Relaxed point defects in CuAlSe2 (I-42d)

Each is one defect in a periodic cell, named by the atoms that it adds and removes. Nearby atoms may have rearranged, and its site needn't be the most stable one. Unless it was free, the lattice is the bulk crystal's, which may come from another functional.

One Al vacancy (Al11Cu12Se24, charge -3), loosely relaxed in r2SCAN:
47
Lattice="2.7973 -8.3918 -5.5248 2.7973 8.3918 -5.5248 8.3918 -2.7973 5.5248" pbc="T T T"
Cu 5.577 -0.002 -11.009
Cu 5.716 -2.756 -8.263
Al 8.342 -0.104 -8.255
Cu 5.505 2.752 -8.247
Se 4.204 -4.204 -6.915
Se 6.949 -1.295 -6.881
Se 4.227 1.316 -6.869
Cu 8.313 -2.741 -5.613
Cu 2.842 2.739 -5.602
Al 5.613 -5.598 -5.535
Al 11.137 0.01 -5.525
Al 5.603 5.544 -5.532
Cu 2.839 -2.746 -5.443
Cu 8.35 2.737 -5.421
Se 4.277 -1.36 -4.186
Se 9.77 -1.395 -4.166
Se 6.909 1.339 -4.181
Se 4.224 4.17 -4.15
Se 4.235 -6.987 -4.148
Se 6.962 -4.19 -4.145
Se 12.544 -4.192 -4.111
Cu 8.389 -5.576 -2.757
Al 5.484 -2.762 -2.82
Cu 2.848 -0.105 -2.784
Cu 8.359 0.091 -2.793
Al 5.703 2.745 -2.832
Al 11.194 2.784 -2.759
Cu 8.391 5.585 -2.767
Al 11.222 -2.67 -2.719
Se 9.786 -9.756 -1.38
Se 6.981 -7.015 -1.409
Se 4.207 -4.217 -1.377
Se 9.806 -4.163 -1.394
Se 1.385 -1.432 -1.357
Se 7.002 -1.446 -1.403
Se 4.207 1.434 -1.405
Se 9.797 1.432 -1.359
Se 6.984 4.192 -1.363
Al 8.402 -2.799 -0.02
Cu 5.615 0.002 -0.041
Al 8.404 2.837 -0.005
Se 4.194 -1.408 1.342
Se 9.754 -6.994 1.36
Se 7.03 -4.201 1.378
Se 9.773 -1.412 1.392
Se 7.026 1.404 1.372
Al 8.413 0.003 2.761

One Al vacancy (Al11Cu12Se24, charge -2, atomic moments summing to 0.8 μB), loosely relaxed in r2SCAN:
47
Lattice="2.7973 -8.3918 -5.5248 2.7973 8.3918 -5.5248 8.3918 -2.7973 5.5248" pbc="T T T"
Cu 5.581 0.001 -11.013
Cu 5.706 -2.778 -8.286
Al 8.35 -0.087 -8.264
Cu 5.513 2.769 -8.265
Se 4.202 -4.202 -6.909
Se 6.943 -1.324 -6.907
Se 4.231 1.351 -6.887
Cu 8.314 -2.744 -5.604
Cu 2.832 2.739 -5.585
Al 5.618 -5.597 -5.537
Al 11.148 0.005 -5.529
Al 5.608 5.556 -5.531
Cu 2.837 -2.746 -5.436
Cu 8.337 2.74 -5.425
Se 9.77 -1.392 -4.156
Se 4.282 -1.349 -4.202
Se 6.903 1.342 -4.19
Se 4.236 4.16 -4.153
Se 4.233 -6.984 -4.147
Se 6.963 -4.184 -4.14
Se 12.552 -4.197 -4.119
Cu 8.381 -5.575 -2.754
Al 5.487 -2.747 -2.821
Cu 2.855 -0.114 -2.788
Cu 8.351 0.093 -2.799
Al 5.701 2.737 -2.811
Al 11.199 2.793 -2.755
Al 11.223 -2.706 -2.721
Se 9.789 -9.762 -1.378
Se 6.977 -7.013 -1.398
Se 4.21 -4.209 -1.378
Se 9.806 -4.17 -1.388
Se 1.389 -1.425 -1.355
Se 7.002 -1.437 -1.402
Se 4.205 1.427 -1.403
Se 9.793 1.42 -1.364
Se 6.989 4.201 -1.363
Al 8.399 -2.799 -0.015
Cu 5.612 -0.002 -0.037
Al 8.391 2.826 0.008
Se 9.759 -6.992 1.365
Se 7.025 -4.204 1.378
Se 4.196 -1.406 1.35
Se 9.774 -1.416 1.401
Se 7.015 1.401 1.38
Cu 5.601 -2.806 2.754
Al 8.408 0.006 2.768

One interstitial Se atom (Al12Cu12Se25, charge -2), loosely relaxed in r2SCAN:
49
Lattice="2.7973 -8.3918 -5.5248 2.7973 8.3918 -5.5248 8.3918 -2.7973 5.5248" pbc="T T T"
Cu 5.582 -0.07 -10.96
Cu 5.6 -2.84 -8.27
Se 4.158 -4.277 -6.953
Se 4.236 1.36 -7.04
Se 7.014 -1.408 -6.911
Cu 3.114 3.181 -5.983
Cu 8.475 -2.855 -5.553
Al 5.592 0.015 -5.589
Cu 8.209 2.776 -5.616
Al 5.546 -5.562 -5.516
Al 5.751 5.497 -5.341
Se 4.188 -1.39 -4.258
Se 12.524 -4.331 -4.153
Se 6.911 -4.115 -4.166
Se 9.818 -1.359 -4.167
Se 6.924 1.393 -4.177
Se 4.186 -6.951 -4.113
Se 4.288 4.136 -4.068
Se 9.58 -6.88 -3.873
Cu 2.666 -5.438 -2.89
Al 5.578 -8.381 -2.767
Al 11.176 -2.841 -2.849
Al 5.546 -2.702 -2.803
Cu 8.539 0.199 -2.791
Al 5.643 2.765 -2.676
Cu 8.214 -5.41 -2.644
Cu 8.436 5.474 -2.647
Cu 3.125 -0.258 -2.444
Se 10.041 1.852 -1.812
Se 4.145 -4.142 -1.49
Se 6.914 -1.217 -1.52
Se 6.908 -6.996 -1.351
Se 9.695 -3.981 -1.39
Se 9.765 -9.771 -1.268
Se 4.234 1.448 -1.267
Se 7.089 4.001 -1.258
Se 1.566 -1.513 -1.035
Cu 11.163 -5.523 -0.201
Al 8.393 -8.29 0.025
Al 8.345 -2.444 -0.006
Cu 5.628 0.037 0.143
Al 8.504 2.318 0.061
Se 9.369 -0.014 0.507
Se 6.74 -4.059 1.044
Se 9.736 -6.75 1.283
Se 4.255 -1.413 1.527
Se 9.395 -2.571 2.115
Al 8.514 -4.887 2.497
Al 8.36 -0.146 2.667

One interstitial Se atom (Al12Cu12Se25, charge -1, atomic moments summing to 0.7 μB), loosely relaxed in r2SCAN:
49
Lattice="2.7973 -8.3918 -5.5248 2.7973 8.3918 -5.5248 8.3918 -2.7973 5.5248" pbc="T T T"
Cu 5.601 -2.811 -8.281
Se 4.173 -4.257 -6.961
Se 4.248 1.355 -7.033
Se 7.014 -1.4 -6.912
Cu 3.13 3.172 -5.96
Al 5.596 0.009 -5.579
Cu 8.236 2.792 -5.592
Al 5.551 -5.569 -5.524
Cu 8.453 -2.837 -5.545
Cu 13.935 -2.812 -5.436
Al 5.739 5.532 -5.381
Se 12.527 -4.293 -4.15
Se 6.931 -4.145 -4.17
Se 4.196 -1.408 -4.248
Se 9.802 -1.363 -4.156
Se 6.929 1.395 -4.172
Se 4.182 -6.946 -4.12
Se 4.285 4.178 -4.089
Se 9.63 -6.898 -3.947
Cu 2.688 -5.449 -2.86
Al 5.571 -8.368 -2.764
Al 11.166 -2.825 -2.829
Al 5.559 -2.739 -2.816
Cu 8.475 0.138 -2.782
Cu 8.26 -5.459 -2.672
Al 5.637 2.782 -2.705
Cu 8.425 5.553 -2.664
Cu 3.132 -0.262 -2.454
Se 9.961 1.765 -1.737
Se 4.157 -4.144 -1.465
Se 6.912 -1.283 -1.504
Se 6.917 -6.979 -1.361
Se 9.719 -4.036 -1.378
Se 9.749 -9.728 -1.277
Se 4.244 1.457 -1.289
Se 7.063 4.072 -1.304
Se 1.504 -1.472 -1.083
Cu 11.167 -5.562 -0.156
Al 8.362 -8.29 0.033
Al 8.357 -2.533 -0.018
Al 8.445 2.476 0.034
Cu 5.635 0.027 0.093
Se 9.435 -0.18 0.489
Se 6.779 -4.08 1.123
Se 9.724 -6.779 1.324
Se 4.239 -1.38 1.486
Se 9.45 -2.442 2.14
Al 8.497 -5.001 2.548
Al 8.378 -0.102 2.684

One interstitial Al atom (Al13Cu12Se24, charge +3), loosely relaxed in r2SCAN:
49
Lattice="2.7973 -8.3918 -5.5248 2.7973 8.3918 -5.5248 8.3918 -2.7973 5.5248" pbc="T T T"
Al 8.4 -0.005 -8.269
Cu 5.554 2.811 -8.262
Cu 5.606 -2.802 -8.249
Se 4.113 -4.156 -6.918
Se 7.041 -1.432 -6.901
Se 4.201 1.366 -6.896
Al 5.624 -0.024 -5.576
Al 5.325 -5.574 -5.489
Cu 8.401 -2.913 -5.516
Al 11.16 0.018 -5.504
Cu 2.856 2.782 -5.508
Cu 2.799 8.381 -5.517
Al 8.394 -5.572 -5.384
Se 4.231 -1.405 -4.179
Se 9.786 -1.439 -4.166
Se 7.028 1.349 -4.193
Se 4.195 4.243 -4.157
Se 4.142 -7.028 -4.084
Se 6.832 -4.194 -4.131
Se 12.626 -4.174 -4.088
Al 5.618 2.786 -2.99
Cu 2.706 -0.138 -2.889
Cu 8.4 -5.595 -2.843
Cu 8.42 -0.029 -2.785
Al 11.178 -2.784 -2.747
Al 5.485 -2.641 -2.59
Se 7.015 -6.994 -1.41
Se 4.187 -4.193 -1.368
Se 9.745 -4.164 -1.4
Se 1.391 -1.396 -1.37
Se 9.879 1.347 -1.44
Se 4.161 1.534 -1.38
Se 7.047 4.072 -1.387
Se 9.745 -9.82 -1.328
Se 7.011 -1.343 -1.338
Cu 5.617 -5.598 -0.023
Cu 11.104 -5.55 0.022
Al 2.8 -2.779 -0.022
Al 8.369 -2.804 0.024
Cu 5.594 0.116 0.013
Al 8.687 2.77 -0.015
Se 4.178 -1.353 1.349
Se 9.778 -7.006 1.377
Se 6.992 -4.216 1.386
Se 9.787 -1.383 1.378
Se 7.156 1.418 1.37
Cu 5.69 -2.66 2.611
Al 8.434 -5.589 2.738
Al 8.444 -0.158 2.904

One interstitial Al atom (Al13Cu12Se24, charge +2, atomic moments summing to 0.6 μB), relaxed in r2SCAN:
49
Lattice="2.7973 -8.3918 -5.5248 2.7973 8.3918 -5.5248 8.3918 -2.7973 5.5248" pbc="T T T"
Cu 5.595 -0.024 -11.017
Al 8.399 0.001 -8.264
Cu 5.58 2.818 -8.264
Cu 5.593 -2.805 -8.241
Se 4.154 -4.188 -6.887
Se 7.029 -1.424 -6.901
Se 4.2 1.368 -6.919
Al 5.6 -0.024 -5.571
Al 5.421 -5.56 -5.458
Cu 8.402 -2.932 -5.542
Al 11.178 0.002 -5.517
Cu 2.836 2.788 -5.536
Al 8.421 -5.56 -5.365
Se 4.184 -1.379 -4.181
Se 9.787 -1.444 -4.182
Se 7.015 1.348 -4.196
Se 4.176 4.235 -4.158
Se 4.167 -7.019 -4.094
Se 12.602 -4.2 -4.102
Se 6.809 -4.112 -4.054
Al 5.613 2.793 -2.971
Cu 8.401 -5.602 -2.828
Al 11.176 -2.794 -2.765
Cu 2.721 -0.097 -2.837
Cu 8.408 -0.045 -2.787
Al 5.452 -2.634 -2.618
Se 7.089 4.133 -1.491
Se 7.016 -6.999 -1.397
Se 9.754 -4.17 -1.41
Se 1.382 -1.402 -1.367
Se 9.845 1.363 -1.44
Se 4.136 1.497 -1.443
Se 9.775 -9.826 -1.331
Se 4.171 -4.173 -1.344
Se 6.979 -1.336 -1.333
Cu 5.612 -5.595 -0.017
Cu 11.116 -5.573 0.003
Al 2.785 -2.774 0.002
Al 8.373 -2.796 -0.004
Cu 5.592 0.169 0.02
Al 8.593 2.755 -0.007
Se 4.178 -1.338 1.348
Se 9.778 -7.01 1.379
Se 7.011 -4.207 1.37
Se 9.814 -1.42 1.353
Se 7.203 1.329 1.451
Cu 5.677 -2.677 2.626
Al 8.424 -5.592 2.738
Al 8.504 -0.178 2.889

Se in place of one Cu atom (Al12Cu11Se25, charge +1), loosely relaxed in r2SCAN:
48
Lattice="2.7973 -8.3918 -5.5248 2.7973 8.3918 -5.5248 8.3918 -2.7973 5.5248" pbc="T T T"
Cu 5.539 -2.797 -8.319
Al 8.411 -0.072 -8.226
Cu 5.492 2.814 -8.186
Se 4.174 -4.198 -6.902
Se 6.969 -1.414 -6.928
Se 4.148 1.337 -6.884
Al 5.655 -5.52 -5.581
Cu 8.391 -2.776 -5.532
Al 5.604 -0.008 -5.54
Cu 8.377 2.781 -5.471
Al 5.63 5.491 -5.463
Al 11.069 0.026 -5.422
Se 4.259 -1.462 -4.208
Se 7.021 -4.19 -4.135
Se 12.479 -4.225 -4.113
Se 9.748 -1.416 -4.086
Se 6.963 1.374 -4.127
Se 4.18 4.167 -4.128
Se 4.304 -6.802 -4.004
Cu 2.952 0.03 -2.914
Cu 8.391 -5.616 -2.756
Al 5.614 -2.815 -2.767
Al 5.589 2.781 -2.759
Al 11.131 2.751 -2.754
Cu 8.312 5.57 -2.773
Al 11.14 -2.865 -2.739
Cu 8.366 0.004 -2.711
Se 1.669 -1.582 -1.582
Se 9.588 -9.635 -1.486
Se 6.959 -7 -1.366
Se 4.217 -4.229 -1.38
Se 6.966 -1.431 -1.36
Se 4.196 1.401 -1.384
Se 6.959 4.17 -1.374
Se 9.74 -4.213 -1.339
Se 9.768 1.413 -1.338
Se 0.522 0.472 -0.462
Cu 11.149 -5.621 0.007
Al 8.368 -2.806 0.012
Cu 5.589 -0.003 -0.006
Cu 11.164 -0.028 0.008
Al 8.35 2.802 0.035
Se 9.744 -7.015 1.395
Se 6.992 -4.193 1.421
Se 4.159 -1.394 1.361
Se 9.755 -1.42 1.397
Se 6.973 1.382 1.372
Al 8.403 0.034 2.737

Se in place of one Al atom (Al11Cu12Se25, charge +1), relaxed in r2SCAN:
48
Lattice="2.7973 -8.3918 -5.5248 2.7973 8.3918 -5.5248 8.3918 -2.7973 5.5248" pbc="T T T"
Cu 5.621 -2.859 -8.331
Se 7.112 -1.548 -7.049
Se 4.089 1.552 -7.028
Se 4.195 -4.212 -6.906
Se 5.567 -0.032 -5.561
Al 5.593 -5.596 -5.528
Cu 2.79 -2.823 -5.506
Cu 8.416 -2.817 -5.545
Cu 13.964 -2.789 -5.488
Al 11.175 -0.01 -5.545
Se 6.982 -4.199 -4.15
Se 9.777 -1.392 -4.161
Se 4.229 4.157 -4.18
Se 4.216 -6.994 -4.143
Se 12.572 -4.204 -4.124
Se 4.059 -1.512 -4
Se 7.099 1.489 -4.042
Al 5.643 -8.387 -2.812
Cu 2.802 -5.564 -2.803
Cu 8.399 -5.585 -2.751
Al 11.155 -2.8 -2.797
Al 5.619 -2.836 -2.729
Cu 2.747 -0.006 -2.714
Cu 8.417 0.014 -2.746
Al 5.587 2.819 -2.723
Se 9.793 -9.778 -1.374
Se 6.986 -7.006 -1.385
Se 4.193 -4.201 -1.371
Se 9.805 -4.175 -1.375
Se 7.003 -1.415 -1.386
Se 4.195 1.41 -1.381
Se 9.781 1.429 -1.372
Se 7.025 4.186 -1.383
Se 1.369 -1.415 -1.34
Cu 5.61 -5.58 0.025
Al 2.807 -2.797 -0.005
Al 8.401 -2.793 -0.005
Cu 5.61 0.004 -0.009
Cu 11.139 -0.001 -0.008
Al 8.382 2.795 0.024
Se 9.746 -6.995 1.372
Se 7.022 -4.183 1.384
Se 4.211 -1.413 1.358
Se 9.765 -1.398 1.395
Se 6.998 1.398 1.39
Al 8.391 -5.586 2.769
Cu 5.617 -2.789 2.76
Al 8.379 0.004 2.769

Cu in place of one Se atom (Al12Cu13Se23, charge -1), loosely relaxed in r2SCAN:
48
Lattice="2.7973 -8.3918 -5.5248 2.7973 8.3918 -5.5248 8.3918 -2.7973 5.5248" pbc="T T T"
Cu 5.603 -2.631 -8.368
Al 8.125 0.22 -7.999
Cu 6.412 2.014 -7.519
Se 4.161 -4.06 -7.067
Se 4.185 1.334 -6.821
Se 6.993 -1.514 -6.732
Al 5.285 -5.786 -5.778
Cu 8.363 2.737 -5.583
Al 5.551 -0.101 -5.462
Cu 2.793 2.841 -5.508
Cu 8.353 -2.992 -5.382
Al 11.256 -0.034 -5.45
Cu 4.135 -7.034 -4.151
Se 6.76 -4.396 -4.201
Se 12.616 -4.055 -4.249
Se 9.801 -1.455 -4.126
Se 4.119 -1.434 -4.088
Se 6.974 1.356 -4.145
Se 4.223 4.235 -4.143
Cu 8.346 -5.58 -2.808
Al 5.564 -2.875 -2.812
Al 11.217 -2.839 -2.762
Al 5.629 2.823 -2.8
Cu 8.394 -0.045 -2.746
Cu 2.688 0.07 -2.704
Se 9.769 -9.731 -1.491
Se 4.243 1.442 -1.473
Se 9.766 -4.197 -1.394
Se 1.346 -1.454 -1.38
Se 6.932 -1.447 -1.409
Se 9.785 1.417 -1.404
Se 7.008 4.22 -1.415
Se 7.102 -7.033 -1.286
Se 4.172 -4.12 -1.315
Cu 0.799 0.826 -0.811
Cu 11.116 -5.67 0.025
Al 8.356 -2.802 -0.036
Cu 5.525 -0.023 -0.007
Al 8.436 2.871 -0.025
Al 2.8 -2.702 0.064
Se 9.71 -1.358 1.344
Se 6.975 1.469 1.273
Se 6.989 -4.197 1.367
Se 9.849 -7.116 1.493
Se 4.01 -1.205 1.464
Al 8.405 -5.638 2.701
Cu 5.51 -2.71 2.65
Al 8.334 0.115 2.698

Cu in place of one Se atom (Al12Cu13Se23, charge -3), loosely relaxed in r2SCAN:
48
Lattice="2.7973 -8.3918 -5.5248 2.7973 8.3918 -5.5248 8.3918 -2.7973 5.5248" pbc="T T T"
Cu 5.851 1.39 -8.735
Cu 5.702 -2.659 -8.29
Al 7.903 0.763 -7.492
Se 4.201 -4.113 -7.058
Se 4.191 1.247 -6.834
Se 7.029 -1.446 -6.657
Cu 3.217 -7.379 -5.677
Al 5.254 -5.912 -5.729
Cu 2.847 2.879 -5.585
Al 5.548 -0.109 -5.402
Cu 8.402 -2.937 -5.326
Al 12.37 -0.73 -4.678
Cu 5.055 -7.865 -4.294
Se 6.772 -4.395 -4.242
Se 12.537 -4.244 -4.177
Se 7.006 1.393 -4.183
Se 4.268 4.3 -4.23
Se 10.005 -1.468 -4.132
Se 4.125 -1.438 -4.063
Cu 8.507 -0.044 -2.866
Al 5.647 2.873 -2.878
Al 5.563 -2.917 -2.811
Cu 2.68 0.067 -2.757
Cu 8.078 -5.726 -2.731
Al 11.169 -2.948 -2.696
Se 9.748 -9.625 -1.607
Se 4.262 1.493 -1.59
Se 7.007 -1.444 -1.524
Se 9.675 -4.281 -1.395
Se 4.142 -4.179 -1.408
Se 9.774 1.466 -1.445
Se 6.996 4.26 -1.441
Se 1.245 -1.26 -1.327
Se 7.195 -7.159 -1.08
Cu 5.663 -5.598 -0.184
Cu 5.576 -0.021 -0.179
Al 8.356 -2.785 -0.064
Al 2.823 -2.655 -0.13
Cu 11.178 -5.625 -0.044
Al 8.35 2.823 -0.043
Se 3.992 -1.143 1.245
Se 6.911 -4.082 1.349
Se 9.748 -1.325 1.255
Se 6.907 1.448 1.26
Se 9.859 -6.83 1.555
Cu 5.408 -2.591 2.622
Al 8.363 0.12 2.638
Al 8.351 -5.472 2.719

Cu in place of one Se atom (Al12Cu13Se23, charge -2, atomic moments summing to 0.4 μB), relaxed in r2SCAN:
48
Lattice="2.7973 -8.3918 -5.5248 2.7973 8.3918 -5.5248 8.3918 -2.7973 5.5248" pbc="T T T"
Cu 5.619 -2.606 -8.383
Al 8.069 0.243 -7.984
Cu 6.406 1.936 -7.443
Se 4.184 -3.976 -7.032
Se 4.121 1.355 -6.837
Se 7.047 -1.569 -6.742
Al 5.234 -5.815 -5.84
Al 5.652 -0.02 -5.583
Cu 8.318 2.738 -5.632
Al 11.217 -0.025 -5.446
Cu 8.36 -3.039 -5.345
Cu 4.085 -7.021 -4.163
Se 6.757 -4.43 -4.198
Se 12.599 -4.052 -4.242
Se 4.201 -1.359 -4.134
Se 9.773 -1.448 -4.106
Se 6.997 1.383 -4.121
Se 4.236 4.232 -4.145
Al 5.562 -2.869 -2.854
Cu 8.368 -5.623 -2.845
Al 11.188 -2.842 -2.756
Al 5.628 2.812 -2.777
Cu 8.388 -0.031 -2.712
Cu 2.691 0.09 -2.714
Se 9.679 -9.76 -1.452
Se 4.27 1.422 -1.452
Se 9.749 -4.22 -1.405
Se 4.136 -4.11 -1.369
Se 6.921 -1.455 -1.415
Se 1.343 -1.432 -1.382
Se 9.786 1.449 -1.404
Se 7.011 4.185 -1.379
Se 7.092 -7.032 -1.3
Cu 0.796 0.904 -0.908
Al 8.353 -2.807 -0.057
Al 2.803 -2.697 0.045
Cu 5.57 -0.018 0.036
Cu 11.168 0.07 0.008
Al 8.422 2.831 0.031
Cu 11.144 -5.594 0.066
Se 9.738 -1.382 1.29
Se 6.968 -4.187 1.355
Se 7.062 1.372 1.366
Se 9.828 -7.082 1.468
Se 4 -1.206 1.456
Cu 5.465 -2.736 2.638
Al 8.403 -5.604 2.694
Al 8.471 -0.011 2.859

Cu in place of one Se atom (Al12Cu13Se23, charge -4, atomic moments summing to 0.5 μB), relaxed in r2SCAN:
48
Lattice="2.7973 -8.3918 -5.5248 2.7973 8.3918 -5.5248 8.3918 -2.7973 5.5248" pbc="T T T"
Cu 5.777 1.37 -8.781
Cu 5.683 -2.737 -8.305
Al 7.744 0.785 -7.398
Se 4.18 -4.145 -7.025
Se 4.101 1.293 -6.838
Se 7.074 -1.585 -6.74
Cu 3.238 -7.413 -5.685
Al 5.227 -5.947 -5.677
Al 5.756 0.032 -5.602
Cu 2.826 -2.763 -5.543
Cu 2.811 2.881 -5.547
Cu 8.381 -2.977 -5.3
Al 12.354 -0.722 -4.705
Cu 5.034 -7.843 -4.206
Se 6.763 -4.407 -4.224
Se 4.264 -1.336 -4.176
Se 4.292 4.28 -4.242
Se 12.533 -4.254 -4.148
Se 9.968 -1.465 -4.145
Se 7.046 1.434 -4.068
Al 5.555 -2.875 -2.85
Cu 2.758 0.026 -2.804
Cu 8.532 -0.035 -2.814
Al 5.651 2.879 -2.821
Cu 8.093 -5.725 -2.72
Al 11.15 -2.921 -2.702
Se 9.727 -9.645 -1.613
Se 4.234 1.507 -1.561
Se 4.139 -4.169 -1.459
Se 7.016 -1.44 -1.519
Se 9.672 -4.276 -1.393
Se 1.287 -1.263 -1.352
Se 9.806 1.493 -1.417
Se 7.016 4.266 -1.405
Se 7.136 -7.154 -1.116
Cu 5.605 -5.62 -0.172
Cu 5.562 -0.028 -0.185
Al 8.344 -2.795 -0.057
Al 2.85 -2.671 -0.144
Al 8.355 2.821 -0.018
Se 3.998 -1.166 1.234
Se 9.734 -1.343 1.281
Se 6.892 1.431 1.257
Se 6.909 -4.095 1.354
Se 9.876 -6.809 1.522
Cu 5.396 -2.602 2.604
Al 8.375 -5.468 2.709
Al 8.348 0.11 2.652

Cu in place of one Al atom (Al11Cu13Se24, charge -2), relaxed in r2SCAN:
48
Lattice="2.7973 -8.3918 -5.5248 2.7973 8.3918 -5.5248 8.3918 -2.7973 5.5248" pbc="T T T"
Cu 5.574 0.003 -11.008
Cu 5.652 -2.807 -8.289
Al 8.353 -0.072 -8.268
Cu 5.543 2.785 -8.287
Se 4.193 -4.212 -6.908
Se 6.98 -1.381 -6.923
Se 4.203 1.378 -6.912
Cu 8.353 -2.775 -5.573
Cu 2.819 2.756 -5.564
Al 5.607 -5.596 -5.532
Cu 2.818 -2.775 -5.482
Cu 5.593 -0.003 -5.515
Al 11.143 0.006 -5.527
Cu 8.371 2.777 -5.465
Al 5.602 5.553 -5.529
Se 9.778 -1.404 -4.161
Se 4.231 4.159 -4.152
Se 4.227 -6.986 -4.144
Se 6.965 -4.189 -4.144
Se 12.554 -4.201 -4.114
Se 4.202 -1.39 -4.134
Se 6.994 1.37 -4.133
Cu 8.388 -5.582 -2.755
Al 5.522 -2.771 -2.8
Cu 8.401 0.031 -2.753
Al 5.678 2.756 -2.809
Al 11.191 2.792 -2.756
Al 11.216 -2.717 -2.736
Cu 2.803 -0.054 -2.745
Se 9.784 -9.762 -1.374
Se 6.973 -7.014 -1.401
Se 4.201 -4.209 -1.384
Se 9.805 -4.167 -1.392
Se 6.996 -1.437 -1.392
Se 4.206 1.431 -1.399
Se 9.803 1.429 -1.355
Se 6.995 4.186 -1.369
Se 1.378 -1.43 -1.344
Al 8.406 -2.796 -0.014
Cu 5.605 0.003 -0.023
Al 8.399 2.822 -0.002
Se 9.744 -6.988 1.358
Se 7.031 -4.19 1.38
Se 4.189 -1.407 1.353
Se 9.776 -1.404 1.393
Se 7.016 1.404 1.377
Cu 5.598 -2.801 2.758
Al 8.397 0 2.763

Cu in place of one Al atom (Al11Cu13Se24, charge -1, atomic moments summing to 0.9 μB), relaxed in r2SCAN:
48
Lattice="2.7973 -8.3918 -5.5248 2.7973 8.3918 -5.5248 8.3918 -2.7973 5.5248" pbc="T T T"
Cu 5.578 0.006 -11.017
Cu 5.641 -2.814 -8.301
Al 8.368 -0.042 -8.283
Cu 5.542 2.785 -8.293
Se 4.192 -4.208 -6.905
Se 6.966 -1.375 -6.947
Se 4.224 1.365 -6.92
Cu 8.34 -2.763 -5.577
Cu 2.83 2.748 -5.569
Al 5.608 -5.591 -5.534
Cu 2.812 -2.78 -5.485
Cu 5.607 -0.008 -5.506
Al 11.158 0.003 -5.532
Cu 8.373 2.78 -5.477
Al 5.606 5.563 -5.527
Se 4.223 -6.98 -4.15
Se 9.781 -1.399 -4.155
Se 4.232 4.158 -4.151
Se 6.962 -4.178 -4.142
Se 12.561 -4.202 -4.127
Se 4.195 -1.391 -4.136
Se 6.995 1.39 -4.13
Cu 8.382 -5.581 -2.764
Al 5.529 -2.765 -2.785
Cu 8.394 0.033 -2.755
Al 5.659 2.757 -2.78
Al 11.196 2.795 -2.753
Al 11.206 -2.752 -2.742
Cu 2.8 -0.054 -2.744
Se 9.788 -9.768 -1.378
Se 6.979 -7.008 -1.395
Se 4.2 -4.209 -1.384
Se 9.799 -4.177 -1.388
Se 6.999 -1.429 -1.387
Se 4.201 1.419 -1.391
Se 9.801 1.418 -1.357
Se 6.994 4.199 -1.367
Se 1.381 -1.428 -1.343
Al 8.403 -2.8 -0.007
Cu 5.603 -0.002 -0.016
Al 8.388 2.812 0.01
Se 9.752 -6.992 1.366
Se 7.028 -4.197 1.382
Se 4.189 -1.407 1.364
Se 9.781 -1.407 1.392
Se 7.01 1.398 1.382
Cu 5.603 -2.803 2.755
Al 8.398 0 2.766

Al in place of one Se atom (Al13Cu12Se23, charge +1), relaxed in r2SCAN:
48
Lattice="2.7973 -8.3918 -5.5248 2.7973 8.3918 -5.5248 8.3918 -2.7973 5.5248" pbc="T T T"
Cu 5.758 -2.719 -8.376
Al 8.252 -0.127 -8.175
Cu 5.402 2.921 -8.141
Se 4.215 -4.061 -7.096
Se 4.279 1.271 -6.908
Se 7.047 -1.571 -6.723
Al 5.43 -5.516 -5.655
Cu 2.85 -2.782 -5.589
Cu 2.898 2.765 -5.57
Al 5.671 -0.093 -5.458
Al 11.175 -0.001 -5.53
Cu 8.498 -2.972 -5.401
Al 3.995 -7.049 -4.171
Se 12.625 -4.202 -4.172
Se 4.28 4.173 -4.177
Se 6.931 -4.308 -4.144
Se 4.205 -1.423 -4.121
Se 9.849 -1.425 -4.131
Se 7.016 1.38 -4.13
Cu 8.398 -5.656 -2.768
Al 5.636 -2.828 -2.795
Al 11.206 -2.838 -2.78
Cu 8.424 -0.024 -2.756
Cu 2.858 0.054 -2.771
Al 5.629 2.775 -2.751
Se 9.844 -9.673 -1.439
Se 6.987 -7.069 -1.4
Se 4.244 -4.226 -1.391
Se 9.79 -4.2 -1.422
Se 1.479 -1.388 -1.379
Se 6.988 -1.417 -1.389
Se 9.879 1.386 -1.418
Se 4.191 1.458 -1.37
Se 7.069 4.168 -1.404
Cu 10.985 5.472 -0.245
Al 8.447 2.756 -0.058
Cu 5.652 -5.643 0.001
Al 2.874 -2.806 0.023
Al 8.42 -2.789 -0.041
Cu 5.562 -0.018 -0.022
Se 9.828 -6.981 1.317
Se 9.829 -1.399 1.328
Se 7.018 1.406 1.306
Se 7.059 -4.199 1.361
Se 4.197 -1.393 1.424
Al 8.463 0.07 2.653
Al 8.449 -5.575 2.753
Cu 5.678 -2.786 2.762

Al in place of one Se atom (Al13Cu12Se23, charge +3), relaxed in r2SCAN:
48
Lattice="2.7973 -8.3918 -5.5248 2.7973 8.3918 -5.5248 8.3918 -2.7973 5.5248" pbc="T T T"
Cu 5.64 -2.824 -8.28
Al 8.456 -0.117 -8.164
Cu 5.369 2.967 -8.121
Se 4.169 -4.164 -6.934
Se 6.995 -1.453 -6.853
Se 4.239 1.317 -6.925
Al 5.652 -5.496 -5.646
Cu 2.865 2.793 -5.581
Cu 8.425 -2.861 -5.489
Al 5.645 -0.02 -5.456
Al 11.169 0.023 -5.511
Al 5.61 5.587 -5.485
Se 9.81 -1.395 -4.153
Al 3.692 -7.015 -4.113
Se 6.959 -4.212 -4.123
Se 12.597 -4.237 -4.098
Se 4.2 -1.39 -4.143
Se 7.018 1.405 -4.133
Se 4.229 4.174 -4.14
Cu 8.395 -5.604 -2.795
Al 5.589 -2.763 -2.76
Al 11.156 -2.813 -2.778
Cu 2.818 0.031 -2.781
Cu 8.411 -0.002 -2.759
Al 5.628 2.787 -2.757
Se 9.827 -9.7 -1.396
Se 6.997 -6.984 -1.39
Se 4.211 -4.194 -1.378
Se 9.778 -4.185 -1.409
Se 1.449 -1.37 -1.359
Se 6.995 -1.394 -1.392
Se 4.204 1.402 -1.379
Se 9.84 1.404 -1.409
Se 7.026 4.188 -1.382
Cu 10.947 5.43 -0.18
Cu 5.615 -5.597 0.009
Cu 11.199 -5.535 -0.044
Al 8.402 -2.774 -0.032
Cu 5.606 0 -0.008
Al 8.414 2.757 -0.042
Se 9.81 -6.941 1.332
Se 9.834 -1.398 1.326
Se 7.031 -4.179 1.363
Se 4.22 -1.387 1.394
Se 7.018 1.409 1.36
Al 8.458 0.02 2.668
Al 8.403 -5.547 2.779
Cu 5.655 -2.794 2.776
